Relaxed structures from a DFT study of an interstitial Li at the 180° domain wall on (010) in polar orthorhombic (Pca21) Hf0.5Zr0.5O2

They can include metastable forms and reference structures, such as a clean host or a free molecule. Learned potentials proposed many of the starting structures, and made any amorphous part.

The defect with the wall at one place (Hf28LiO112Zr28, charge +1), relaxed in r2SCAN+rVV10:
169
Lattice="5.0629 5.2509 0 -5.0629 5.2509 0 0.001 0.0001 35.2089" pbc="T T T"
O -1.214 1.379 0.225
O -3.762 6.514 0.228
O 1.301 6.514 0.228
O -1.214 6.63 0.225
Hf 0.077 2.812 1.156
Zr -2.456 5.082 1.163
Zr 2.607 5.082 1.163
Hf 0.077 8.063 1.156
O -3.109 3.279 2.107
O 1.954 3.279 2.107
O -0.568 4.567 2.135
O -0.567 9.818 2.135
O -0.555 1.943 2.883
O -3.098 5.907 2.908
O 1.965 5.907 2.908
O -0.555 7.194 2.882
Zr -2.434 7.715 3.845
Zr 2.629 7.715 3.845
Hf 0.098 0.183 3.852
Hf 0.098 5.434 3.852
O -1.165 3.872 4.818
O -3.711 4.023 4.816
O 1.352 4.023 4.816
O -1.165 9.123 4.818
O -1.159 1.243 5.23
O -1.159 6.494 5.229
O -3.706 6.653 5.232
O 1.357 6.653 5.232
Hf 0.093 2.806 6.175
Zr -2.438 5.095 6.182
Zr 2.625 5.095 6.182
Hf 0.093 8.057 6.175
O -3.132 3.306 7.162
O 1.932 3.305 7.162
O -0.589 4.549 7.189
O -0.588 9.8 7.189
O -0.577 1.931 7.893
O -3.119 5.926 7.919
O 1.943 5.927 7.919
O -0.577 7.182 7.892
Hf 0.104 0.183 8.87
Hf 0.101 5.435 8.87
Zr -2.429 7.721 8.864
Zr 2.634 7.723 8.863
O -1.162 3.87 9.86
O -3.706 4.036 9.858
O 1.355 4.034 9.854
O -1.161 9.121 9.859
O -1.146 1.24 10.256
O -1.146 6.491 10.258
O -3.693 6.663 10.264
O 1.37 6.663 10.261
Hf 0.099 2.809 11.198
Zr -2.428 5.102 11.211
Zr 2.632 5.102 11.2
Hf 0.102 8.059 11.2
O -3.129 3.313 12.205
O 1.929 3.316 12.2
O -0.584 4.548 12.233
O -0.595 9.796 12.231
O -0.577 1.93 12.918
O -0.568 7.184 12.92
O -3.106 5.928 12.962
O 1.956 5.93 12.956
Hf 0.106 0.191 13.89
Hf 0.126 5.442 13.893
Zr -2.414 7.744 13.884
Zr 2.649 7.72 13.891
O -1.149 3.874 14.905
O -3.705 4.031 14.891
O 1.361 4.043 14.904
O -1.144 9.109 14.914
O -1.128 1.234 15.29
O 1.37 1.443 15.276
O -1.122 6.498 15.285
O 1.398 6.673 15.314
Zr -2.438 5.135 16.128
Zr 2.659 5.08 16.222
Hf 0.09 2.813 16.28
Hf 0.135 8.055 16.286
O 1.891 3.327 17.27
O -3.079 3.358 17.318
O -0.68 4.557 17.333
O -0.601 9.768 17.29
O -3.158 5.975 17.914
O -0.605 1.872 17.96
O 1.943 5.89 17.979
O -0.541 7.162 17.977
Li -2.316 4.63 18.622
Hf 0.093 0.153 18.977
Hf 0.17 5.394 18.989
Zr 2.639 7.534 18.991
Zr -2.403 7.728 18.954
O -1.142 3.816 19.9
O -3.633 4.038 19.899
O 1.402 4.011 19.96
O -1.116 9.076 19.957
O -1.154 6.422 20.294
O -3.687 6.643 20.318
O 3.917 6.436 20.351
O 1.369 6.602 20.379
Hf 0.115 2.774 21.313
Hf 0.122 8.031 21.335
Zr 2.656 5.037 21.385
Zr -2.402 5.082 21.398
O 1.961 3.249 22.28
O -3.096 3.262 22.259
O -0.547 4.536 22.284
O -0.54 9.779 22.305
O -0.585 1.907 23.013
O -0.599 7.144 22.996
O -3.129 5.893 23.077
O 1.945 5.888 23.071
Hf 0.065 0.175 24.048
Hf 0.071 5.419 24.04
Zr 2.603 7.694 24.036
Zr -2.465 7.698 24.052
O 1.285 3.871 24.948
O -1.228 3.996 24.942
O 3.833 3.996 24.948
O 1.287 9.121 24.942
O -1.202 1.258 25.395
O 1.314 1.365 25.4
O -1.196 6.506 25.387
O 1.313 6.616 25.39
Hf 0.028 8.053 26.349
Hf 0.024 2.803 26.352
Zr -2.503 5.069 26.355
Zr 2.557 5.071 26.359
O -1.856 3.265 27.273
O -4.395 4.562 27.3
O 0.667 4.562 27.302
O -1.855 8.515 27.272
O 0.666 1.93 28.055
O -1.85 5.902 28.073
O 3.213 5.901 28.076
O 0.67 7.179 28.051
Hf 0.018 0.172 29.046
Hf 0.017 5.424 29.047
Zr -2.515 7.705 29.041
Zr 2.548 7.705 29.042
O 1.271 3.866 29.98
O -1.246 4.01 29.977
O 3.817 4.01 29.977
O 1.271 9.116 29.979
O -1.236 1.382 30.404
O -3.783 6.493 30.401
O 1.28 6.493 30.402
O -1.237 6.633 30.403
Hf 0.016 2.802 31.365
Zr -2.515 5.08 31.374
Zr 2.548 5.08 31.374
Hf 0.015 8.053 31.365
O -1.854 3.274 32.303
O -4.399 4.565 32.328
O 0.664 4.565 32.328
O -1.854 8.525 32.303
O 0.68 1.938 33.079
O -1.843 5.9 33.108
O 3.22 5.9 33.108
O 0.68 7.189 33.079
Hf 0.037 0.185 34.062
Hf 0.037 5.436 34.062
Zr -2.494 7.705 34.058
Zr 2.569 7.705 34.057
O -1.187 3.886 34.985
O -3.733 4.006 34.987
O 1.33 4.005 34.987
O -1.187 9.137 34.985
